Relaxed surfaces of ZnMnSi2O6 (C2/c)

Miller indices refer to the conventional cell with roughly a = 9.8 Å, b = 9.4 Å, c = 5.3 Å, beta = 111.0°. A slab's termination, or an adsorbate's site, needn't be the most stable one. Unless it was free, the lattice is the bulk crystal's, which may come from another functional.

A (010) slab (8 Mn, 48 O, 16 Si and 8 Zn atoms), relaxed in r2SCAN:
80
Lattice="5.3458 0 0 1.8232 9.169 0 0 0 33.3216" pbc="T T F"
O 2.685 1.18 7.467
O 1.811 7.989 7.467
Zn 1.336 0 7.55
Si 3.181 1.857 8.842
Si 6.661 7.312 8.842
O 3.293 3.473 8.86
Mn 4.921 4.584 8.884
O 1.203 5.696 8.86
O 4.693 1.323 9.309
O 5.149 7.846 9.309
O 2.022 1.388 9.942
O 2.474 7.781 9.942
Si 0.499 1.787 10.4
Si 3.997 7.382 10.4
O 5.823 3.419 10.463
Mn 2.248 4.584 10.517
O 4.019 5.75 10.463
O 5.546 1.071 11.81
O 4.296 8.098 11.81
Zn 4.921 4.584 11.919
Zn 4.009 0 12.106
O 3.364 3.52 12.119
O 1.132 5.649 12.119
Mn 1.336 0 13.314
O 3.08 1.161 13.499
Si 3.089 2.793 13.532
Si 1.407 6.376 13.532
O 6.762 8.008 13.499
O 1.619 3.256 14.082
O 2.878 5.913 14.082
O 4.295 3.254 14.548
O 5.547 5.915 14.548
O 0.412 1.157 15.129
Si 5.765 2.788 15.095
Si 4.077 6.381 15.095
O 4.084 8.012 15.129
Mn 4.009 0 15.311
Zn 1.336 0 16.526
O 0.696 3.503 16.516
O 3.8 5.666 16.516
O 2.888 1.082 16.806
Zn 2.248 4.584 16.796
O 1.608 8.087 16.806
Mn 4.921 4.584 18.01
Si 3.165 1.797 18.226
O 3.172 3.428 18.193
O 1.324 5.741 18.193
Si 6.677 7.372 18.226
O 4.636 1.33 18.774
O 5.206 7.839 18.774
O 1.966 1.329 19.239
O 2.53 7.84 19.239
Si 0.495 1.792 19.79
O 5.85 3.423 19.823
O 3.992 5.746 19.823
Si 4.001 7.377 19.79
Mn 2.248 4.584 20.008
O 0.22 1.065 21.202
Zn 4.921 4.584 21.216
O 4.276 8.104 21.202
Zn 4.009 0 21.402
O 3.385 3.513 21.511
O 6.457 5.656 21.511
Mn 1.336 0 22.804
O 3.107 1.165 22.859
Si 3.085 2.797 22.922
Si 1.411 6.372 22.922
O 6.734 8.004 22.859
O 1.562 3.197 23.379
O 2.934 5.972 23.379
O 4.238 3.262 24.012
O 5.604 5.907 24.012
Mn 4.009 0 24.437
O 0.291 1.111 24.462
Si 5.749 2.728 24.479
Si 4.093 6.441 24.479
O 4.205 8.058 24.462
Zn 2.248 4.584 25.771
O 0.9 3.404 25.854
O 3.596 5.765 25.854

A (110) slab (8 Mn, 48 O, 16 Si and 8 Zn atoms), relaxed in r2SCAN:
80
Lattice="5.3458 0 0 1.8232 13.1207 0 0 0 26.8788" pbc="T T F"
O 1.583 0.942 7.112
O 5.168 7.503 7.112
Mn 5.773 5.705 7.632
Mn 4.012 12.266 7.632
O 1.504 3.763 7.66
O 5.089 10.324 7.66
Si 1.446 2.172 8.109
Si 5.031 8.733 8.109
O 2.095 6.357 8.602
O 5.679 12.916 8.602
Zn 2.857 4.557 8.806
Zn 6.442 11.117 8.806
O 5.415 2.011 8.997
O 3.655 8.571 8.998
O 2.771 2.157 9.161
O 6.357 8.718 9.16
O 4.624 5.135 9.323
O 2.862 11.695 9.323
Si 4.081 1.176 9.405
Si 2.321 7.737 9.405
O 1.189 4.16 10.883
Si 5.019 4.821 10.862
O 4.774 10.721 10.883
Si 3.258 11.381 10.862
O 4.249 0.848 10.987
O 2.488 7.408 10.987
O 3.84 3.791 11.362
O 2.08 10.351 11.362
Zn 0.496 1.296 11.883
O 5.037 6.052 11.929
Zn 4.081 7.857 11.883
O 3.276 12.612 11.929
Si 2.335 3.757 12.007
Si 5.92 10.317 12.007
O 2.025 2.252 12.492
O 5.61 8.812 12.492
Mn 3.165 0.417 12.731
Mn 1.404 6.977 12.731
O 2.296 4.899 13.165
O 5.881 11.459 13.165
O 4.934 1.05 13.714
O 3.173 7.611 13.714
Mn 4.066 5.532 14.148
Mn 2.304 12.093 14.148
O 5.205 3.697 14.387
O 3.444 10.257 14.387
Si 4.896 2.192 14.872
O 5.778 6.457 14.95
Si 3.135 8.753 14.872
Zn 1.389 4.652 14.996
Zn 4.973 11.213 14.996
O 4.017 13.017 14.95
O 3.39 2.158 15.516
O 1.629 8.718 15.517
O 2.981 5.101 15.892
O 6.566 11.662 15.892
Si 2.211 1.128 16.017
O 0.696 1.789 15.996
Si 5.796 7.688 16.017
O 4.281 8.349 15.996
Si 3.149 4.772 17.474
Si 6.734 11.333 17.474
O 2.607 0.814 17.555
O 6.192 7.374 17.555
O 4.459 3.791 17.719
O 2.699 10.352 17.718
O 1.814 3.938 17.881
O 5.4 10.498 17.881
Zn 4.374 1.392 18.073
Zn 2.613 7.952 18.073
O 3.374 6.153 18.277
O 6.959 12.714 18.277
Si 5.785 3.777 18.77
Si 4.024 10.337 18.769
Mn 1.458 0.244 19.247
O 0.381 2.185 19.219
Mn 5.042 6.804 19.246
O 3.965 8.746 19.219
O 5.647 5.007 19.767
O 3.887 11.567 19.767

A (100) slab (8 Mn, 48 O, 16 Si and 8 Zn atoms), relaxed in r2SCAN with the first 56 atoms held:
80
Lattice="5.3458 0 0 0 9.3852 0 0 0 35.0404" pbc="T T F"
O 2.037 2.492 11.724
O 4.71 6.893 11.724
O 4.911 0.814 11.801
O 2.238 8.571 11.801
O 3.779 4.462 11.972
O 1.106 4.924 11.972
Si 2.309 3.914 12.44
Si 4.982 5.471 12.44
Si 4.922 0.779 13.432
Si 2.249 8.606 13.432
O 3.452 0.231 13.899
O 0.779 9.154 13.899
O 5.194 2.2 14.147
O 2.32 3.878 14.07
O 4.993 5.507 14.07
O 2.521 7.185 14.147
Zn 1.398 2.482 15.228
Mn 4.071 3.694 15.228
Mn 1.398 5.691 15.228
Zn 4.071 6.903 15.228
O 2.949 2.2 16.309
O 0.276 7.185 16.309
O 0.476 3.878 16.386
O 3.149 5.507 16.386
O 4.691 0.231 16.557
O 2.018 9.154 16.557
Si 3.221 0.779 17.024
Si 0.548 8.606 17.024
Si 0.487 3.914 18.016
Si 3.16 5.471 18.016
O 4.363 4.462 18.484
O 1.69 4.924 18.484
O 3.232 0.814 18.655
O 0.759 2.492 18.731
O 3.432 6.893 18.731
O 0.559 8.571 18.655
Mn 4.983 0.998 19.812
Zn 2.31 2.211 19.812
Zn 4.983 7.174 19.812
Mn 2.31 8.387 19.812
O 3.86 2.492 20.893
O 1.188 6.893 20.893
O 1.388 0.814 20.97
O 4.061 8.571 20.97
O 0.257 4.462 21.141
O 2.93 4.924 21.141
Si 4.133 3.914 21.609
Si 1.46 5.471 21.609
Si 1.399 0.779 22.601
Si 4.072 8.606 22.601
O 5.275 0.231 23.068
O 2.602 9.154 23.068
O 4.144 3.878 23.239
O 1.471 5.507 23.239
O 1.671 2.2 23.316
O 4.344 7.185 23.316
O 3.118 0.065 7.443
O 0.445 9.321 7.443
Si 4.472 0.338 8.31
Si 1.799 9.047 8.31
O 4.499 1.784 9.09
O 1.826 7.601 9.09
O 1.7 0.729 9.552
O 4.373 8.656 9.552
Zn 0.549 2.017 10.444
Zn 3.222 7.368 10.444
Mn 3.227 1.104 10.77
Mn 0.554 8.281 10.77
Mn 0.482 3.589 24.27
Mn 3.155 5.797 24.27
Zn 3.159 2.676 24.596
Zn 0.486 6.709 24.596
O 2.008 3.963 25.488
O 4.68 5.422 25.488
O 4.555 2.908 25.951
O 1.882 6.477 25.951
Si 4.582 4.354 26.731
Si 1.909 5.031 26.731
O 0.59 4.628 27.597
O 3.263 4.757 27.597

A (13-1) slab (16 Mn, 96 O, 32 Si and 16 Zn atoms), relaxed in r2SCAN:
160
Lattice="9.3485 0 0 -3.1277 18.3166 0 0 0 24.7933" pbc="T T F"
O -0.135 1.962 6.281
O 2.976 11.119 6.281
Zn 8.423 0.437 6.741
Zn 2.185 9.595 6.742
Si 0.384 2.641 7.645
Si 3.494 11.799 7.645
O 1.989 2.906 7.722
O 1.949 8.111 7.679
O 5.1 12.065 7.722
O 5.06 17.27 7.679
O 6.587 5.306 7.768
O 0.349 14.465 7.768
O -0.416 4.001 7.935
O 5.704 8.596 7.853
O 2.693 13.159 7.934
O -0.534 17.755 7.853
Mn 3.931 7.955 7.983
Mn -2.307 17.113 7.982
Si 7.866 5.008 8.639
Si 1.628 14.166 8.639
Zn 5.054 4.987 8.723
Zn -1.184 14.146 8.723
O 5.068 0.188 8.865
O 0.014 1.633 8.884
O 4.417 3.222 8.906
O -1.17 9.347 8.865
O 3.124 10.791 8.885
O -1.821 12.38 8.907
Si 2.85 2.832 9.119
O -0.517 6.229 9.075
Mn 0.426 8.082 9.111
Si 6.591 9.052 9.094
Si 5.96 11.99 9.12
O 2.594 15.387 9.075
Mn 3.536 17.24 9.111
Si 0.352 18.21 9.094
O 3.89 6.326 9.301
O -2.348 15.484 9.301
O 2.88 1.319 9.717
O 5.991 10.477 9.718
Mn 5.719 1.923 9.837
Mn -0.519 11.082 9.838
Zn 0.975 5.286 9.877
Zn 4.086 14.444 9.878
O 7.292 4.229 10.068
O 1.054 13.387 10.068
O 2.129 3.825 10.17
O 3.59 8.661 10.242
O 5.24 12.984 10.17
O -2.648 17.819 10.242
Si 9.052 0.957 10.326
O 6.41 7.965 10.308
Si 2.814 10.115 10.326
O 0.172 17.124 10.307
O 7.435 0.775 10.384
O 1.197 9.933 10.385
O 1.708 6.943 10.626
Si 3.314 7.089 10.605
O 4.818 16.101 10.626
Si 6.425 16.247 10.605
O 0.364 1.662 11.605
Si 7.705 4.7 11.602
O -0.056 4.958 11.615
O 3.475 10.82 11.606
Si 1.467 13.858 11.602
O 3.055 14.116 11.615
O 5.297 1.842 11.848
Si 7.027 7.639 11.769
O -0.755 8.009 11.821
O -0.941 11 11.849
Si 0.789 16.797 11.769
O 2.355 17.167 11.821
O 6.886 6.025 12.019
O 4.021 6.693 12.01
O 0.648 15.183 12.019
O -2.217 15.851 12.01
Mn 1.384 3.47 12.149
Mn 4.494 12.628 12.149
Zn 6.551 0.44 12.243
Zn 0.313 9.598 12.244
Zn 1.784 0.65 12.499
Zn 4.895 9.808 12.499
Mn 0.713 6.778 12.594
Mn 3.824 15.937 12.593
O 7.425 3.555 12.732
O 4.56 4.223 12.723
O 1.187 12.714 12.733
O -1.678 13.381 12.724
O 2.852 2.239 12.921
O 6.149 8.406 12.894
O 5.963 11.397 12.922
O -0.089 17.564 12.894
Si 4.419 2.609 12.973
Si -1.819 11.767 12.974
O 2.153 5.29 13.128
Si 3.741 5.548 13.141
O 1.733 8.586 13.137
O 5.264 14.448 13.128
Si -2.497 14.707 13.141
O 4.843 17.745 13.137
Si 8.132 3.159 14.138
O 0.39 3.305 14.117
Si 1.894 12.318 14.138
O 3.5 12.464 14.117
Si 8.632 0.133 14.417
O 0.9 0.315 14.358
O 5.036 2.283 14.435
Si 2.394 9.291 14.417
O 4.011 9.473 14.358
O -1.202 11.441 14.435
O 7.856 1.587 14.501
O 1.618 10.745 14.501
O -0.032 6.423 14.573
O 3.079 15.581 14.572
O 4.154 6.019 14.675
O -2.085 15.178 14.675
Zn 1.122 4.962 14.865
Mn 5.728 8.325 14.905
Zn 4.232 14.121 14.865
Mn -0.511 17.483 14.905
O -0.783 8.929 15.025
O 2.327 18.088 15.025
O 7.556 3.922 15.442
O 1.318 13.08 15.442
Si 4.855 1.196 15.649
Mn 1.672 2.166 15.631
Si -0.752 7.416 15.623
Si -1.383 10.355 15.649
Mn 4.782 11.324 15.631
Si 2.358 16.575 15.623
O 2.615 4.019 15.667
O 5.724 13.178 15.668
O 7.029 7.027 15.836
O 0.79 16.185 15.836
O 3.268 0.901 15.877
O 2.084 8.616 15.858
O 6.378 10.06 15.878
O 5.194 17.774 15.858
Zn 6.392 5.261 16.02
Zn 0.154 14.419 16.02
Si 3.58 5.24 16.103
Si 6.69 14.399 16.104
Mn 7.515 2.293 16.76
O 2.514 6.247 16.808
Mn 1.277 11.451 16.76
O 5.625 15.406 16.809
O 5.742 1.652 16.889
O -0.496 10.81 16.89
O 4.859 4.942 16.975
O 0.108 7.342 17.021
O -1.379 14.1 16.974
O 3.219 16.5 17.02
O 0.148 2.137 17.064
Si 1.714 7.607 17.098
O 3.259 11.295 17.064
Si 4.824 16.766 17.098
Zn -0.088 0.653 18.001
Zn 3.023 9.811 18.001
O 2.232 8.286 18.461
O 5.342 17.446 18.461
